Relaxed point defects in TlLaTiO4 (P4/nmm)

Each is one defect in a periodic cell, named by the atoms that it adds and removes. Nearby atoms may have rearranged, and its site needn't be the most stable one. Unless it was free, the lattice is the bulk crystal's, which may come from another functional.

O in place of one La atom (La15O65Ti16Tl16, charge +3, atomic moments summing to 1.7 μB), loosely relaxed in r2SCAN+rVV10:
112
Lattice="7.5341 7.5341 0 -7.5341 7.5341 0 0 0 14.6601" pbc="T T T"
Tl -2.863 8.476 1.201
Tl 0.945 8.472 1.152
Tl 0.876 4.598 1.599
Tl -2.76 4.673 1.572
Tl -2.759 12.276 1.578
Tl 0.878 12.351 1.594
O -0.958 6.713 1.885
O 3.227 6.968 1.939
O 3.231 9.979 1.938
O -0.953 10.236 1.886
O 2.436 2.452 2.026
O -5.098 6.963 2.021
Tl 0.792 0.942 2.149
Tl 4.908 8.471 2.101
O -0.92 2.408 2.152
O 6.618 7.006 2.151
Ti -0.947 6.634 3.65
Ti 2.852 6.63 3.71
Ti -0.945 10.314 3.651
Ti 2.854 10.319 3.707
Ti -4.747 6.667 3.822
Ti -4.748 10.277 3.83
O -4.651 4.684 3.907
O 2.882 4.73 3.909
O -1.008 4.734 4.002
O -1.009 12.215 4
O 0.959 6.597 4.05
O -2.851 6.652 4.071
O -2.851 10.296 4.071
O 0.961 10.353 4.051
O 0.948 2.963 4.233
O 4.69 6.662 4.241
O -0.944 8.475 4.231
O 4.689 10.285 4.244
O 0.95 13.983 4.232
Ti -0.879 2.798 4.26
O -4.776 8.472 4.317
O 2.796 8.475 4.288
Ti -0.877 14.148 4.26
O -0.928 0.94 4.485
La -2.84 4.777 5.82
La -2.851 8.472 5.848
La 0.882 8.479 5.849
La -2.842 12.173 5.819
La 0.99 4.809 5.876
La 0.989 12.14 5.878
La 4.589 8.47 5.952
O -1.042 3.09 6.199
O -1.042 13.858 6.198
O 2.982 3.041 6.276
O -4.551 6.37 6.278
O -0.913 6.57 6.327
O 2.771 6.55 6.32
O -0.916 10.38 6.326
O 2.774 10.404 6.322
O -6.12 8.467 6.63
O 0.865 0.935 7.778
O -2.815 4.694 8.227
O 0.942 4.725 8.215
O 4.717 4.72 8.226
O -2.813 8.479 8.197
O 0.933 8.475 8.237
O 4.652 8.479 8.244
O 0.942 12.233 8.216
La 2.907 2.932 8.708
La -1.022 2.955 8.704
La -4.622 6.484 8.71
La -0.933 6.622 8.747
La -0.927 10.332 8.745
La -1.026 13.998 8.703
La 2.788 6.61 8.764
La 2.785 10.35 8.767
O -0.898 0.945 10.182
O 0.933 2.797 10.247
O -6.605 6.624 10.248
O -4.763 8.475 10.22
O -2.811 2.835 10.387
O -4.709 4.709 10.412
O -0.95 4.714 10.391
O 2.827 4.713 10.408
O -2.841 6.585 10.394
O 0.936 6.584 10.439
O 4.722 6.588 10.385
O -0.963 8.477 10.447
O 2.838 8.479 10.447
O -2.842 10.37 10.394
O 0.934 10.372 10.438
O -0.952 12.241 10.388
Ti 4.749 8.478 10.833
Ti 0.933 0.944 10.866
Ti -2.826 4.71 10.911
Ti 0.935 4.681 10.866
Ti 4.708 4.713 10.912
Ti -2.873 8.479 10.856
Ti 0.936 8.479 10.926
Ti 0.932 12.275 10.865
O 0.91 0.943 12.625
O 0.912 4.608 12.625
O -2.974 8.478 12.607
O 4.847 8.476 12.601
O 0.909 12.346 12.625
O -2.809 4.691 12.674
O 4.725 4.735 12.674
O 0.95 8.481 12.681
Tl -0.939 6.557 13.34
Tl -0.942 10.398 13.344
Tl 2.87 6.606 13.375
Tl 2.859 10.37 13.375
Tl -0.952 2.801 13.494
Tl 2.801 2.85 13.469
Tl -4.734 6.588 13.466
Tl 6.586 6.628 13.496

O in place of one La atom (La15O65Ti16Tl16, charge -1), loosely relaxed in r2SCAN+rVV10:
112
Lattice="7.5341 7.5341 0 -7.5341 7.5341 0 0 0 14.6601" pbc="T T T"
Tl 0.938 0.937 1.281
Tl -2.859 8.474 1.347
Tl 0.936 8.474 1.254
Tl 4.715 8.475 1.349
Tl -2.827 4.703 1.441
Tl 0.928 4.692 1.375
Tl 4.708 4.71 1.443
Tl 0.925 12.256 1.38
O -0.917 2.755 1.96
O 2.782 2.846 1.956
O -4.733 6.568 1.956
O 2.794 6.61 1.973
O -0.949 6.684 1.98
O 6.596 6.662 1.959
O -0.928 10.264 1.981
O 2.777 10.343 1.973
Ti 2.768 2.789 3.747
Ti -4.763 6.626 3.747
Ti -0.909 2.774 3.753
Ti -0.963 6.603 3.763
Ti 2.813 6.593 3.758
Ti 6.622 6.642 3.752
Ti -0.96 10.345 3.764
Ti 2.811 10.357 3.759
O -0.963 4.714 4.131
O -4.661 8.474 4.111
O -0.96 12.234 4.129
O 0.93 14.064 4.136
O 0.93 2.883 4.152
O 2.814 4.716 4.179
O -2.838 6.586 4.184
O 0.925 6.595 4.223
O 4.692 6.588 4.171
O 2.821 8.475 4.236
O 6.528 8.475 4.178
O -2.838 10.362 4.176
O 0.925 10.351 4.238
O 4.692 10.361 4.159
O 2.81 12.231 4.181
O -0.974 8.474 4.295
La -2.835 4.707 5.847
La 4.705 4.71 5.843
La 0.914 4.65 5.854
La -2.928 8.474 5.864
La 0.942 8.47 5.874
La 4.765 8.476 5.863
La 0.915 12.303 5.853
O -1.154 3.037 6.39
O 2.992 2.997 6.371
O -4.547 6.423 6.372
O -0.937 6.541 6.386
O 2.809 6.592 6.386
O -0.944 10.41 6.387
O 2.822 10.354 6.386
O -1.141 13.913 6.383
O -5.766 8.477 7.189
O 0.823 0.948 8.197
O 0.969 4.655 8.247
O 0.968 12.285 8.247
O -2.86 4.727 8.319
O 4.674 4.699 8.314
O -2.722 8.47 8.256
O 0.918 8.48 8.269
O 4.7 8.47 8.256
La -0.996 2.903 8.703
La 2.867 2.888 8.732
La -4.666 6.538 8.73
La -0.942 6.617 8.73
La 2.821 6.592 8.729
La -0.935 10.332 8.733
La 2.816 10.362 8.73
La -0.996 14.054 8.698
O -0.902 0.946 10.303
O -4.726 8.477 10.311
O -2.809 2.833 10.413
O 0.947 2.822 10.393
O -0.943 4.726 10.411
O -6.591 6.6 10.384
O -2.84 6.594 10.436
O 0.945 6.594 10.402
O 4.729 6.59 10.421
O 2.843 8.478 10.413
O -2.839 10.361 10.429
O 0.944 10.362 10.41
O -0.943 12.23 10.407
O 2.826 4.723 10.46
O -0.95 8.476 10.483
O 2.825 12.235 10.459
Ti 4.739 8.478 10.838
Ti -2.821 4.71 10.892
Ti 0.936 4.71 10.88
Ti -6.584 8.478 10.893
Ti -2.844 8.479 10.879
Ti 0.952 8.477 10.88
Ti -2.821 12.244 10.889
Ti 0.935 12.247 10.878
O -2.925 8.485 12.648
O 4.776 8.483 12.61
O -2.795 4.703 12.67
O 0.911 4.723 12.653
O -6.58 8.472 12.651
O 0.987 8.473 12.651
O -2.792 12.243 12.668
O 0.911 12.243 12.652
Tl -0.954 2.83 13.423
Tl 2.832 2.849 13.415
Tl -4.705 6.576 13.421
Tl -0.941 6.602 13.376
Tl 2.836 6.607 13.37
Tl 6.576 6.59 13.416
Tl -0.941 10.358 13.377
Tl 2.834 10.358 13.37

O in place of one La atom (La15O65Ti16Tl16, charge -3), loosely relaxed in r2SCAN+rVV10:
112
Lattice="7.5341 7.5341 0 -7.5341 7.5341 0 0 0 14.6601" pbc="T T T"
Tl 0.938 8.468 1.204
Tl 4.736 8.438 1.322
Tl -6.574 8.481 1.275
Tl 0.9 12.25 1.296
Tl -2.826 4.709 1.427
Tl 0.89 4.698 1.363
Tl 4.73 4.74 1.443
Tl -2.853 8.44 1.411
O 2.905 2.974 1.913
O -4.843 6.431 1.943
O -1.045 2.671 1.952
O 2.651 6.535 1.973
O -0.783 6.78 2.03
O -0.976 10.18 1.974
O 2.911 10.436 1.967
O -0.78 14.261 1.962
Ti -0.924 2.76 3.736
Ti 2.806 2.818 3.692
Ti -4.766 6.592 3.723
Ti 2.802 6.584 3.747
Ti -0.944 10.333 3.748
Ti 2.843 10.37 3.743
Ti -0.931 6.604 3.802
Ti -0.872 14.182 3.752
O -4.633 8.476 3.942
O 0.948 2.876 4.019
O -0.942 4.702 4.068
O -2.829 6.578 4.085
O 4.706 6.584 4.056
O -0.928 12.234 4.073
O 2.817 4.721 4.188
O 2.826 8.476 4.179
O 6.541 8.472 4.201
O 0.948 10.345 4.177
O 4.701 10.349 4.228
O -2.813 10.366 4.159
O 2.82 12.225 4.225
O 0.954 14.079 4.22
O 0.946 6.58 4.345
O -0.97 8.48 4.359
La 4.718 4.717 5.826
La -3.017 8.475 5.85
La 0.931 4.543 5.853
La -2.8 4.711 5.878
La 4.783 8.435 5.854
La 0.966 8.498 5.879
La 0.908 12.306 5.858
O -4.475 10.548 6.34
O -1.045 3.068 6.39
O 6.368 6.4 6.367
O -4.43 6.456 6.38
O -1.019 6.486 6.353
O 2.951 6.681 6.385
O 2.76 10.316 6.4
O -0.854 10.486 6.384
O -6.052 8.836 7.67
O 1.048 4.805 8.235
O 0.847 8.377 8.247
O -2.721 8.583 8.235
O -2.882 4.59 8.337
O 4.696 4.696 8.321
O 4.841 8.523 8.266
O 0.951 12.42 8.266
O 0.637 0.642 8.67
La -0.93 2.763 8.678
La 2.909 2.922 8.7
La 6.485 6.493 8.686
La -4.799 6.635 8.652
La -0.935 6.6 8.687
La 2.788 6.58 8.723
La -0.97 10.343 8.721
La 2.865 10.396 8.731
O 0.937 2.829 10.295
O -0.941 4.701 10.305
O -2.859 6.604 10.27
O -4.721 8.493 10.311
O 2.818 8.476 10.307
O 0.935 10.351 10.285
O 4.683 6.588 10.392
O -0.942 12.234 10.41
O 2.804 12.236 10.45
O 2.825 4.72 10.527
O 0.931 6.586 10.488
O -0.953 8.466 10.481
O 4.704 10.344 10.502
O -2.817 10.363 10.529
O 6.569 8.462 10.677
Ti -2.826 4.73 10.783
O -6.576 6.577 10.783
Ti -2.861 8.451 10.848
Ti 0.95 8.491 10.845
Ti 0.952 0.974 10.914
Ti 0.915 4.678 10.854
Ti 4.718 4.722 10.92
Ti 4.677 8.457 10.913
Ti 0.929 12.211 10.911
O 0.786 4.56 12.622
O -2.728 4.882 12.562
O -2.967 8.301 12.614
O 1.066 8.621 12.607
O 1.117 1.214 12.681
O 4.828 4.848 12.686
O 4.491 8.335 12.675
O 0.849 11.961 12.67
Tl -0.903 14.162 13.21
Tl -0.959 2.82 13.316
Tl -4.751 6.575 13.28
Tl -0.991 6.573 13.335
Tl 2.777 6.572 13.379
Tl -0.961 10.312 13.379
Tl -4.673 10.393 13.432
Tl 2.851 10.371 13.416

O in place of one La atom (La15O65Ti16Tl16, charge -5), loosely relaxed in r2SCAN+rVV10:
112
Lattice="7.5341 7.5341 0 -7.5341 7.5341 0 0 0 14.6601" pbc="T T T"
Tl 0.858 8.476 1.14
Tl 4.751 8.461 1.098
Tl -6.533 8.479 1.235
Tl -2.893 8.466 1.179
Tl 0.969 4.575 1.637
Tl -2.89 4.787 1.582
Tl -2.895 12.149 1.585
Tl 0.966 12.373 1.633
O -0.987 2.681 1.944
O 6.591 6.737 1.944
O 2.781 6.819 1.912
O 2.823 10.13 1.908
O -0.995 6.725 1.993
O -1.029 10.225 1.99
O -4.674 6.79 2.066
O -4.635 10.158 2.072
Ti -0.937 2.747 3.725
Ti 2.82 6.643 3.676
Ti 6.604 6.666 3.727
Ti 2.827 10.306 3.672
Ti -0.97 6.623 3.771
Ti -0.974 10.328 3.768
O -4.589 4.649 3.877
O 2.942 4.767 3.873
Ti -4.75 6.659 3.882
Ti -4.746 10.284 3.887
O 0.918 3.029 4.002
O -1.049 4.714 4.019
O -1.052 12.234 4.021
O 0.918 13.916 4.025
O -0.873 0.941 4.249
O 0.944 6.552 4.189
O 4.705 6.689 4.16
O 4.706 10.262 4.187
O 0.946 10.398 4.163
O -2.825 6.673 4.251
O -0.882 8.476 4.302
O 2.797 8.476 4.296
O -2.822 10.277 4.274
O -4.794 8.473 4.355
La -2.842 4.657 5.831
La 0.886 4.665 5.846
La 4.686 4.768 5.83
La 0.887 12.279 5.85
La 0.969 8.478 5.881
La 4.813 8.467 5.867
La -2.921 8.466 5.98
O 2.84 3.336 6.152
O -4.686 6.085 6.156
O -0.927 6.482 6.35
O -0.902 10.469 6.35
O -1.075 3.061 6.394
O 2.834 6.622 6.392
O 2.802 10.345 6.391
O -1.094 13.902 6.387
O -4.684 8.477 7.404
O 0.885 8.462 8.237
O -2.927 4.675 8.303
O 0.968 4.699 8.255
O 4.604 4.72 8.301
O -2.264 8.481 8.331
O 4.853 8.492 8.261
O 0.961 12.292 8.259
La 2.734 2.813 8.575
La -4.795 6.605 8.575
La -0.965 2.81 8.724
La -0.916 6.608 8.722
La 2.825 6.551 8.739
La 6.558 6.608 8.717
La -0.916 10.344 8.717
La 2.821 10.405 8.738
O 0.479 0.928 8.766
O -4.716 8.475 10.244
O -2.859 6.601 10.345
O 2.811 8.478 10.269
O -0.957 4.723 10.374
O 0.943 6.605 10.423
O 4.694 6.604 10.427
O 0.944 10.349 10.398
O -2.862 10.354 10.357
O 4.686 10.355 10.443
O -0.956 12.23 10.369
O 0.924 2.867 10.489
O 2.795 4.739 10.53
O 2.792 12.219 10.527
O 0.917 14.091 10.532
O -0.921 8.481 10.702
Ti 0.943 0.947 10.781
Ti -2.847 4.738 10.835
Ti -2.861 8.476 10.805
Ti -2.845 12.222 10.829
Ti 0.909 4.719 10.904
Ti 0.977 8.479 10.918
Ti 0.907 12.229 10.906
Ti 4.63 8.476 10.956
O 6.52 8.485 10.965
O -2.717 4.781 12.611
O -6.313 8.511 12.613
O -3.084 8.465 12.573
O -2.705 12.21 12.605
O 0.77 4.738 12.68
O 1.193 8.495 12.673
O 4.315 8.463 12.7
O 0.766 12.171 12.681
Tl -0.899 2.739 13.171
Tl 6.622 6.661 13.16
Tl -4.762 6.637 13.344
Tl -1.015 6.585 13.309
Tl -1.012 10.362 13.311
Tl 2.79 2.802 13.359
Tl 2.802 6.502 13.466
Tl 2.814 10.46 13.468

O in place of one La atom (La15O65Ti16Tl16, charge -2, atomic moments summing to 0.9 μB), loosely relaxed in r2SCAN+rVV10:
112
Lattice="7.5341 7.5341 0 -7.5341 7.5341 0 0 0 14.6601" pbc="T T T"
Tl 0.936 8.483 1.24
Tl 0.95 0.955 1.294
Tl 4.708 8.448 1.317
Tl 0.914 12.243 1.34
Tl -2.818 4.714 1.442
Tl 0.916 4.693 1.396
Tl 4.728 4.736 1.43
Tl -2.854 8.454 1.377
O 2.949 2.95 1.935
O -1.072 2.677 1.957
O -4.858 6.476 1.952
O 2.662 6.545 1.982
O -0.803 6.755 2.015
O -1.034 10.208 1.988
O 2.915 10.405 1.968
O -0.786 14.264 1.974
Ti -0.931 2.759 3.738
Ti 2.806 2.813 3.712
Ti -4.775 6.606 3.734
Ti 2.838 10.362 3.746
Ti -0.938 6.608 3.785
Ti 2.804 6.585 3.757
Ti -0.964 10.341 3.761
Ti -0.88 14.186 3.759
O 0.942 2.9 4
O -4.643 8.48 4.003
O -0.959 4.708 4.084
O -2.834 6.582 4.104
O 4.703 6.594 4.088
O -0.947 12.238 4.097
O 2.823 4.723 4.203
O 2.818 8.474 4.199
O 6.545 8.477 4.218
O 0.937 10.342 4.162
O 4.696 10.345 4.241
O -2.824 10.362 4.232
O 2.82 12.224 4.205
O 0.945 14.071 4.226
O 0.936 6.585 4.33
O -0.969 8.478 4.343
La 0.917 4.578 5.848
La -2.807 4.709 5.86
La 4.712 4.729 5.852
La 4.767 8.445 5.867
La -2.974 8.452 5.852
La 0.958 8.501 5.88
La 0.917 12.287 5.853
O 2.994 3.03 6.383
O -1.047 3.078 6.408
O -4.45 6.426 6.385
O 6.362 6.4 6.407
O -1.015 6.513 6.381
O 2.917 6.657 6.393
O 2.741 10.331 6.398
O -0.859 10.456 6.393
O -5.878 8.501 7.291
O -2.719 8.545 8.247
O 0.72 0.87 8.302
O -2.899 4.629 8.337
O 1.013 4.761 8.252
O 0.875 8.403 8.275
O 4.735 8.559 8.274
O -2.859 12.195 8.336
O 0.972 12.361 8.264
La -1.021 2.872 8.706
La 2.889 2.901 8.708
La -4.696 6.516 8.701
La -0.935 6.622 8.715
La 2.799 6.592 8.725
La -0.972 10.33 8.726
La 2.843 10.366 8.732
La -1.004 14.05 8.706
O 0.933 2.822 10.318
O -2.844 6.597 10.343
O -4.736 8.474 10.27
O 0.937 10.359 10.336
O -0.922 0.93 10.381
O -0.948 4.727 10.363
O 4.705 6.583 10.369
O 2.833 8.476 10.382
O -0.948 12.222 10.4
O -2.813 2.827 10.523
O 2.819 4.719 10.494
O 0.936 6.592 10.481
O -0.957 8.476 10.502
O -2.849 10.357 10.496
O 2.818 12.229 10.494
O 0.936 14.126 10.5
Ti 0.951 0.958 10.885
Ti -2.822 4.73 10.875
Ti 0.922 4.687 10.865
Ti 4.711 4.716 10.894
Ti -2.862 8.462 10.854
Ti 0.949 8.49 10.867
Ti 4.721 8.458 10.854
Ti 0.928 12.231 10.886
O 1.015 1.072 12.643
O 0.836 4.597 12.634
O -2.738 4.847 12.647
O 4.694 8.347 12.623
O -2.984 8.363 12.619
O 1.036 8.595 12.633
O 4.79 4.814 12.666
O 0.861 12.106 12.653
Tl -0.966 2.842 13.406
Tl 2.829 2.843 13.408
Tl -4.704 6.574 13.401
Tl -0.942 6.593 13.359
Tl 2.833 6.59 13.354
Tl -0.96 10.351 13.368
Tl 2.834 10.368 13.365
Tl -0.939 14.12 13.399

O in place of one La atom (La15O65Ti16Tl16, charge -4, atomic moments summing to 0.9 μB), loosely relaxed in r2SCAN+rVV10:
112
Lattice="7.5341 7.5341 0 -7.5341 7.5341 0 0 0 14.6601" pbc="T T T"
Tl 4.75 8.466 1.132
Tl -6.565 8.475 1.233
Tl -2.897 8.466 1.211
Tl 0.882 8.48 1.161
Tl 4.628 4.647 1.542
Tl -2.899 4.762 1.536
Tl 0.965 4.565 1.579
Tl 0.966 12.38 1.577
O -0.997 2.706 1.949
O 6.579 6.709 1.95
O 2.777 6.788 1.92
O 2.822 10.163 1.918
O -0.952 6.657 1.95
O -0.988 10.297 1.952
O -4.69 6.821 2.073
O -4.653 10.13 2.076
Ti -0.94 2.751 3.731
Ti -0.95 6.6 3.724
Ti 2.816 6.63 3.687
Ti 6.602 6.664 3.734
Ti 2.825 10.318 3.684
Ti -0.953 10.352 3.725
O -4.615 4.669 3.913
O 2.917 4.746 3.912
Ti -4.755 6.671 3.878
Ti -4.75 10.274 3.879
O 0.918 2.988 4.016
O -1.028 4.71 4.045
O -1.027 12.24 4.05
O 0.919 13.96 4.045
O -0.906 0.942 4.243
O 0.942 6.547 4.202
O -2.81 6.654 4.217
O 4.698 6.663 4.163
O -0.864 8.475 4.209
O -2.809 10.297 4.239
O 4.697 10.287 4.19
O 0.945 10.403 4.177
O 2.796 8.475 4.274
O -4.742 8.474 4.417
La 0.888 4.648 5.847
La -2.85 4.674 5.842
La 4.681 4.754 5.84
La 0.894 12.288 5.848
La -2.775 8.466 5.881
La 0.966 8.481 5.876
La 4.797 8.465 5.865
O 2.817 3.319 6.222
O -4.711 6.102 6.225
O -1.087 3.073 6.405
O -0.946 6.558 6.363
O 2.838 6.634 6.39
O 2.814 10.329 6.391
O -0.927 10.389 6.363
O -1.099 13.894 6.397
O -4.485 8.478 7.457
O 0.868 8.462 8.241
O -2.936 4.703 8.315
O 0.961 4.726 8.268
O 4.599 4.699 8.312
O -2.479 8.483 8.336
O 4.832 8.488 8.262
O 0.953 12.257 8.269
La 2.766 2.908 8.644
La -4.768 6.512 8.647
O 0.566 0.936 8.684
La -0.96 2.793 8.718
La -0.933 6.595 8.731
La 2.812 6.566 8.734
La 6.573 6.627 8.711
La -0.937 10.364 8.73
La 2.814 10.391 8.735
O -4.708 8.477 10.244
O 2.796 8.477 10.288
O -0.959 4.708 10.369
O -2.861 6.587 10.384
O 0.922 6.602 10.426
O 4.689 6.608 10.408
O 4.685 10.347 10.429
O -2.864 10.371 10.4
O 0.924 10.351 10.4
O -0.96 12.246 10.368
O 0.937 2.868 10.47
O 2.794 4.752 10.533
O 2.792 12.202 10.531
O 0.935 14.087 10.5
O -0.945 8.478 10.562
Ti -6.58 8.478 10.76
Ti -2.874 8.477 10.812
Ti -2.841 4.717 10.853
Ti 0.903 4.721 10.91
Ti 4.694 4.713 10.854
Ti 0.95 8.479 10.898
Ti 4.636 8.475 10.936
O 6.533 8.479 10.856
Ti 0.901 12.226 10.908
O -2.715 4.731 12.626
O -6.32 8.503 12.585
O -3.041 8.464 12.586
O -2.709 12.262 12.627
O 0.769 4.723 12.683
O 1.1 8.497 12.659
O 4.359 8.458 12.687
O 0.766 12.189 12.681
Tl -0.907 2.743 13.204
Tl 6.621 6.661 13.203
Tl 2.785 2.799 13.346
Tl -4.76 6.627 13.333
Tl 2.799 6.51 13.448
Tl -1.012 6.56 13.359
Tl -1.016 10.389 13.363
Tl 2.807 10.445 13.447

O in place of one Ti atom (La16O65Ti15Tl16, charge +2), loosely relaxed in r2SCAN+rVV10:
112
Lattice="7.5341 7.5341 0 -7.5341 7.5341 0 0 0 14.6601" pbc="T T T"
Tl 0.929 8.464 1.12
Tl 0.966 4.722 1.166
Tl -2.815 8.505 1.214
Tl 4.644 8.451 1.321
Tl 0.921 12.206 1.326
Tl 1.002 1.033 1.457
Tl 4.67 4.688 1.564
Tl -2.811 4.775 1.569
O 2.715 6.63 1.943
O -0.81 6.704 1.941
O 2.865 10.386 1.943
O -0.659 2.572 1.98
O 2.593 2.593 1.98
O -4.992 6.899 1.98
O -0.92 10.284 1.953
O -0.549 14.516 2.019
Ti -0.898 6.638 3.706
Ti 2.809 6.631 3.709
Ti -0.909 10.355 3.718
Ti 2.841 10.38 3.709
Ti -0.891 2.825 3.768
Ti 2.812 2.822 3.785
Ti -4.724 6.654 3.763
Ti 6.656 6.664 3.789
O -2.819 6.622 4.029
O 4.741 6.638 3.999
O -0.903 12.285 4.028
O -2.79 2.85 4.145
O -0.923 4.726 4.065
O 2.841 4.723 4.098
O -4.693 4.755 4.117
O -2.82 10.379 4.126
O 2.839 8.507 4.194
O 0.969 10.385 4.189
O -0.917 0.983 4.341
O 0.96 2.852 4.27
O 0.958 6.623 4.284
O -4.693 8.501 4.292
O -0.911 8.496 4.257
O -6.558 6.629 4.36
La 4.722 4.736 5.837
La 0.979 0.998 5.91
La 0.944 4.738 5.887
La -2.802 4.755 5.904
La -2.796 8.468 5.88
La 0.975 8.525 5.885
La 4.697 8.484 5.873
La 0.969 12.238 5.884
O 2.835 2.901 6.335
O 6.485 6.514 6.272
O 2.956 6.62 6.343
O -0.903 2.968 6.37
O -4.541 6.598 6.388
O -1.039 6.553 6.363
O 2.829 10.389 6.388
O -0.884 10.45 6.352
O -6.613 8.339 8.145
O 0.938 8.386 8.236
O -2.855 8.598 8.247
O -2.816 12.194 8.219
O -2.83 4.62 8.312
O 0.993 4.871 8.259
O 4.868 8.53 8.262
O 0.97 12.422 8.27
La 2.814 6.59 8.745
La 6.58 6.584 8.65
La -4.618 10.38 8.749
La -0.908 2.803 8.757
La -0.9 6.594 8.754
La -4.767 6.724 8.788
La -0.961 10.371 8.751
La 2.892 10.429 8.764
O 0.983 2.883 10.226
O -0.915 4.726 10.413
O 2.864 4.725 10.435
O -2.798 6.626 10.358
O 4.717 6.605 10.373
O -0.908 8.481 10.406
O 2.828 8.5 10.387
O 0.962 10.379 10.353
O -0.93 12.278 10.382
O -2.767 2.792 10.52
O -4.745 4.802 10.468
O -6.695 6.703 10.542
O 6.674 8.389 10.525
O -2.747 10.379 10.531
O 0.971 6.587 10.609
O -4.63 8.54 10.593
Ti -2.806 4.746 10.849
Ti 0.968 4.669 10.877
Ti 4.63 8.431 10.95
Ti 0.941 8.491 10.909
Ti 0.902 12.18 10.926
Ti -2.8 12.263 10.933
Ti -2.766 8.474 10.986
O 0.059 0.08 11.351
Tl 1.668 1.913 12.115
O 1.017 4.161 12.626
O -2.757 4.842 12.618
O 4.752 4.83 12.696
O 4.63 8.324 12.705
O 0.944 8.646 12.661
O 0.851 12.164 12.682
O -2.72 8.318 12.752
Tl 2.832 6.372 13.331
Tl -0.881 6.617 13.293
Tl -4.635 6.445 13.435
Tl 2.717 10.323 13.4
Tl -1.143 10.433 13.442
Tl -1.276 2.945 13.533
Tl 6.564 6.567 13.634
O 0.978 0.993 13.903

O in place of one Ti atom (La16O65Ti15Tl16, charge +4), loosely relaxed in r2SCAN+rVV10:
112
Lattice="7.5341 7.5341 0 -7.5341 7.5341 0 0 0 14.6601" pbc="T T T"
Tl 0.905 8.438 1.14
Tl 0.946 4.658 1.163
Tl -2.829 8.494 1.191
Tl 4.654 8.468 1.301
Tl 0.925 12.165 1.281
Tl -2.863 4.805 1.525
Tl -6.461 8.434 1.536
Tl 4.658 4.691 1.557
O -0.579 2.509 1.922
O -0.847 6.666 1.931
O 2.724 6.67 1.936
O -0.925 10.327 1.943
O 2.858 10.372 1.942
O -4.908 6.818 1.998
O -4.951 10.046 1.973
O -0.514 14.458 2.002
Ti -0.88 2.807 3.703
Ti -0.898 6.616 3.693
Ti 2.808 6.63 3.695
Ti -0.908 10.35 3.708
Ti 2.848 10.368 3.705
Ti -4.702 6.621 3.812
Ti -4.718 10.34 3.784
Ti -0.876 14.177 3.79
O 4.743 6.631 4.001
O -2.777 2.839 4.124
O -0.915 4.704 4.068
O 2.84 4.712 4.06
O -2.806 6.598 4.102
O -2.82 10.37 4.131
O -0.906 12.276 4.076
O -4.678 4.733 4.155
O -0.912 8.486 4.235
O 2.841 8.503 4.228
O 0.971 10.382 4.2
O -0.915 0.98 4.299
O 0.956 2.846 4.263
O 0.956 6.613 4.279
O -4.687 8.488 4.313
O -6.554 6.614 4.359
La 4.715 4.734 5.833
La 0.952 1.001 5.891
La -2.778 4.721 5.904
La 0.945 4.735 5.885
La -2.774 8.481 5.887
La 0.963 8.51 5.877
La 4.707 8.493 5.868
La 0.955 12.23 5.894
O 2.823 2.944 6.337
O 6.469 6.561 6.277
O -0.924 2.958 6.408
O -4.549 6.553 6.403
O -1.028 6.554 6.408
O 2.947 6.582 6.365
O -0.882 10.404 6.376
O 2.848 10.424 6.424
O -6.611 8.412 8.139
O -2.773 12.202 8.244
O 0.943 4.863 8.325
O 0.985 8.434 8.272
O 4.802 8.552 8.306
O -2.888 8.652 8.282
O 0.84 12.399 8.328
O -2.743 4.586 8.498
La 6.524 6.576 8.654
La -4.817 6.794 8.743
La -4.625 10.41 8.743
La -0.893 2.778 8.77
La -0.858 6.614 8.763
La 2.816 6.595 8.762
La -0.965 10.411 8.766
La 2.857 10.363 8.773
O 0.975 2.902 10.241
O -4.779 4.856 10.306
O -2.813 6.657 10.267
O 2.865 4.735 10.442
O 4.706 6.609 10.408
O -0.912 8.495 10.416
O -0.882 0.888 10.539
O -6.735 6.766 10.469
O 2.81 8.499 10.451
O 0.97 10.414 10.479
O -0.933 12.294 10.514
O -2.797 2.82 10.642
O -0.938 4.748 10.604
Ti -2.846 4.771 10.643
O 0.966 6.593 10.632
O -4.651 8.507 10.608
O -2.762 10.385 10.603
Ti 0.991 4.686 10.893
Ti -2.783 8.478 10.925
Ti 0.924 8.498 10.949
Ti 0.927 12.248 10.878
Ti 4.722 4.747 10.988
Ti 4.613 8.425 10.986
O 0.063 0.131 11.327
Tl 1.696 1.984 12.142
O -3.136 5.071 12.555
O 1.11 4.098 12.655
O -2.826 8.175 12.718
O 4.651 8.335 12.743
O 0.857 8.608 12.704
O 1.181 12.544 12.653
O 4.726 4.86 12.755
Tl -4.602 6.539 12.978
Tl -1.44 3.072 13.242
Tl -0.866 6.589 13.265
Tl 2.808 6.39 13.406
Tl 2.66 10.293 13.406
Tl -1.208 10.366 13.361
Tl 6.541 6.539 13.594
O -5.845 8.096 13.807
